Relaxed surfaces of Ga2GeS (I-42d)

Miller indices refer to the conventional cell with roughly a = 5.7 Å, c = 11.5 Å. A slab's termination, or an adsorbate's site, needn't be the most stable one. Unless it was free, the lattice is the bulk crystal's, which may come from another functional.

A (110) slab (12 Ga, 6 Ge and 6 S atoms), relaxed in r2SCAN:
24
Lattice="6.9042 0 0 -2.3917 6.4767 0 0 0 23.8555" pbc="T T F"
Ge 2.478 3.192 6.469
S 6.827 0.023 7.075
Ga 0.389 2.297 7.421
Ga 2.339 5.424 7.442
Ga 3.292 2.463 8.718
S 5.653 3.269 8.888
Ge 3.342 0.066 9.043
Ga -1.303 5.708 9.01
S 2.173 3.316 10.838
Ga -0.092 2.445 10.94
Ge 6.827 0.019 10.977
Ga 2.128 5.78 11.014
Ga 3.324 2.542 12.841
Ge 5.631 3.257 12.878
Ga -1.288 5.683 12.916
S 3.369 0.078 13.017
Ga -0.108 2.47 14.846
Ge 2.146 3.304 14.812
S 6.849 0.031 14.967
Ga 2.096 5.701 15.138
Ga 3.534 2.185 16.413
Ga -0.807 5.535 16.434
S 5.631 3.261 16.78
Ge 1.283 6.431 17.386

A (102) slab (24 Ga, 12 Ge and 12 S atoms), relaxed in r2SCAN:
48
Lattice="5.5817 0 0 0 15.9054 0 0 0 23.9285" pbc="T T F"
Ge 2.954 9.923 6.432
Ge 2.997 5.93 6.525
S 2.782 14.008 7.011
S 2.76 1.973 7.076
Ga 1.747 7.972 7.288
Ga 1.691 11.813 7.319
Ga 1.742 4.111 7.522
Ga 1.656 15.901 7.603
Ga 4.099 9.891 8.632
Ga 3.962 5.978 8.829
Ge 5.472 11.881 8.885
Ga 4.159 13.896 8.937
S 5.511 7.927 8.967
Ge 5.407 0.033 9.101
Ga 4.09 2.041 9.096
S 5.499 3.977 9.061
S 2.705 9.944 10.848
Ge 2.727 6.003 10.924
Ga 1.279 11.892 10.883
S 2.701 13.936 10.938
Ga 1.332 0.076 11.026
Ga 1.291 7.946 11.006
Ge 2.706 2.058 11.069
Ga 1.328 4.042 11.128
Ga 4.118 9.963 12.801
Ga 4.082 6.059 12.922
Ge 5.496 11.947 12.859
Ga 4.123 13.93 12.903
S 5.492 0.07 12.991
Ga 4.07 2.113 13.046
Ge 5.518 8.002 13.005
S 5.496 4.061 13.08
Ga 1.299 11.965 14.832
Ge 2.616 13.973 14.828
S 2.708 10.028 14.868
Ga 1.368 0.109 14.991
Ge 2.681 2.125 15.043
S 2.72 6.079 14.962
Ga 1.171 8.028 15.1
Ga 1.308 4.114 15.297
Ga 4.447 14.01 16.326
Ga 4.533 9.895 16.407
Ga 4.481 2.193 16.609
Ga 4.538 6.033 16.64
S 5.551 12.032 16.853
S 5.573 15.903 16.917
Ge 0.206 8.075 17.404
Ge 0.163 4.083 17.497

A (211) slab (20 Ga, 10 Ge and 10 S atoms), relaxed in r2SCAN with the first 14 atoms held:
40
Lattice="6.9042 0 0 0.1355 10.4862 0 0 0 25.794" pbc="T T F"
Ga 4.736 9.778 10.916
Ge 5.844 5.258 11.236
Ga 3.568 5.998 11.511
Ge 4.648 1.515 11.845
Ga 2.372 2.237 12.165
S 3.588 8.258 12.455
Ga 1.284 9.017 12.79
S 2.392 4.515 13.064
Ga 0.088 5.292 13.354
Ge 1.196 0.772 13.674
Ga 5.824 1.513 13.949
Ge 0.135 7.515 14.283
Ga 4.763 8.238 14.603
S 5.844 3.772 14.893
Ge 6.866 9.733 6.76
S 6.069 7.495 7.551
Ga 4.888 0.554 7.731
S 4.69 2.869 8.123
Ga 3.9 7.573 8.272
Ge 3.369 9.782 8.875
Ga 2.713 3.646 9.003
Ga 1.038 10.331 8.955
Ge 2.389 6.014 9.328
Ga 6.962 6.773 9.647
S 1.119 2.186 9.888
Ga 5.774 3.024 10.324
S 7.004 8.959 10.684
Ga 3.606 4.559 15.333
S 4.645 0.034 15.461
Ga 2.323 0.753 15.82
Ge 3.615 6.827 16.214
Ga 1.339 7.536 16.394
Ge 2.281 3.043 16.714
Ga 6.866 3.731 17.276
S 1.466 9.714 17.306
Ga 5.37 7.695 17.672
Ga 6.065 10.254 17.69
S 0.156 6.12 17.963
Ga 4.007 2.613 18.29
Ge 6.136 1.967 19.057

A (103) slab (32 Ga, 16 Ge and 16 S atoms), relaxed in r2SCAN:
64
Lattice="5.5817 0 0 0 20.2177 0 0 0 26.4515" pbc="T T F"
Ge 0.3 10.96 6.87
Ge 3.833 1.681 7.227
Ga 5.162 8.792 7.721
Ga 1.908 3.044 8.144
S 2.666 5.267 8.128
Ga 4.539 12.631 8.095
S 0.02 14.845 8.152
Ga 1.167 6.993 8.747
S 5.513 18.645 8.881
Ga 1.553 10.628 8.984
Ga 3.863 0.167 9.063
S 2.926 8.684 9.113
Ga 4.435 16.597 9.052
Ge 5.317 2.664 9.212
Ge 2.769 12.547 9.713
Ga 4.05 4.657 9.983
Ga 1.368 14.465 10.065
Ge 2.598 16.459 10.546
Ge 5.452 6.454 10.704
Ga 1.233 18.417 10.874
S 2.601 0.136 11.111
Ga 4.072 8.341 11.199
Ga 1 2.057 11.313
S 5.509 10.272 11.348
Ga 4.075 12.121 11.71
S 2.568 4.018 11.878
S 5.492 14.125 12.053
Ga 4.101 16.113 12.447
Ga 1.245 5.977 12.584
Ge 5.455 18.062 12.817
Ge 2.604 7.915 13.07
Ga 4.036 19.995 13.161
Ga 1.245 9.885 13.291
Ge 5.395 1.747 13.382
Ge 2.664 11.818 13.634
Ga 4.035 3.686 13.867
Ga 1.311 13.767 14.005
S 2.701 15.755 14.398
S 5.359 5.645 14.574
Ga 1.284 17.759 14.742
Ga 3.791 7.605 15.138
S 2.718 19.608 15.103
Ga 1.281 1.321 15.252
S 5.392 9.527 15.341
Ga 4.024 11.463 15.577
Ge 2.661 3.209 15.747
Ge 5.389 13.421 15.905
Ga 4.159 15.415 16.386
Ga 1.259 5.005 16.469
Ge 5.56 17.333 16.739
Ge 2.526 6.998 17.239
S 0.136 0.978 17.338
Ga 1.072 9.495 17.388
Ga 1.644 13.283 17.4
Ga 4.344 19.252 17.467
S 2.722 11.235 17.571
Ga 3.958 2.669 17.705
S 5.456 4.396 18.323
Ga 4.698 6.618 18.308
S 2.81 15.035 18.299
Ga 1.748 17.249 18.357
Ga 2.371 0.87 18.731
Ge 1.043 7.982 19.225
Ge 3.091 18.92 19.581
